Relaxed surfaces of Ta3C4Sc2Hg2 (P-3m1)

Miller indices refer to the conventional cell with roughly a = 3.2 Å, c = 17.3 Å. A slab's termination, or an adsorbate's site, needn't be the most stable one. Unless it was free, the lattice is the bulk crystal's, which may come from another functional.

A (0001) slab with O added as an adsorbate (C12Hg6OSc6Ta9), relaxed in r2SCAN with the first 27 atoms held:
34
Lattice="0 5.5554 0 -4.8111 2.7777 0 0 0 29.8426" pbc="T T F"
Hg -3.207 1.852 6.181
Hg 0 1.852 6.181
Hg -1.604 4.629 6.181
Sc -1.604 0.926 8.616
Sc -3.207 3.704 8.616
Sc 0 3.704 8.616
C 0 0 9.847
C -1.604 2.778 9.847
C -3.207 5.555 9.847
Ta -3.207 1.852 11.117
Ta 0 1.852 11.117
Ta -1.604 4.629 11.117
C -1.604 0.926 12.414
C -3.207 3.704 12.414
C 0 3.704 12.414
Ta 0 0 13.671
Ta -1.604 2.778 13.671
Ta -3.207 5.555 13.671
C -3.207 1.852 14.929
C 0 1.852 14.929
C -1.604 4.629 14.929
Ta -1.604 0.926 16.226
Ta -3.207 3.704 16.226
Ta 0 3.704 16.226
C 0 0 17.495
C -1.604 2.778 17.495
C -3.207 5.555 17.495
Sc -3.192 1.843 18.717
Sc 0 1.869 18.717
Sc -1.619 4.621 18.717
Hg -1.585 0.915 21.093
Hg -3.226 3.693 21.093
Hg 0 3.725 21.093
O 0 0 22.373

A (0001) slab with O added as an adsorbate (C12Hg6OSc6Ta9), relaxed in r2SCAN with the first 27 atoms held:
34
Lattice="0 5.5554 0 -4.8111 2.7777 0 0 0 29.8426" pbc="T T F"
Hg -3.207 1.852 6.181
Hg 0 1.852 6.181
Hg -1.604 4.629 6.181
Sc -1.604 0.926 8.616
Sc -3.207 3.704 8.616
Sc 0 3.704 8.616
C 0 0 9.847
C -1.604 2.778 9.847
C -3.207 5.555 9.847
Ta -3.207 1.852 11.117
Ta 0 1.852 11.117
Ta -1.604 4.629 11.117
C -1.604 0.926 12.414
C -3.207 3.704 12.414
C 0 3.704 12.414
Ta 0 0 13.671
Ta -1.604 2.778 13.671
Ta -3.207 5.555 13.671
C -3.207 1.852 14.929
C 0 1.852 14.929
C -1.604 4.629 14.929
Ta -1.604 0.926 16.226
Ta -3.207 3.704 16.226
Ta 0 3.704 16.226
C 0 0 17.495
C -1.604 2.778 17.495
C -3.207 5.555 17.495
Sc -3.207 1.852 18.683
Sc 0 1.852 18.73
Sc -1.604 4.63 18.73
Hg -1.621 0.936 21.101
Hg -3.208 3.686 21.101
Hg -4.796 6.491 21.101
O -3.209 1.853 22.388
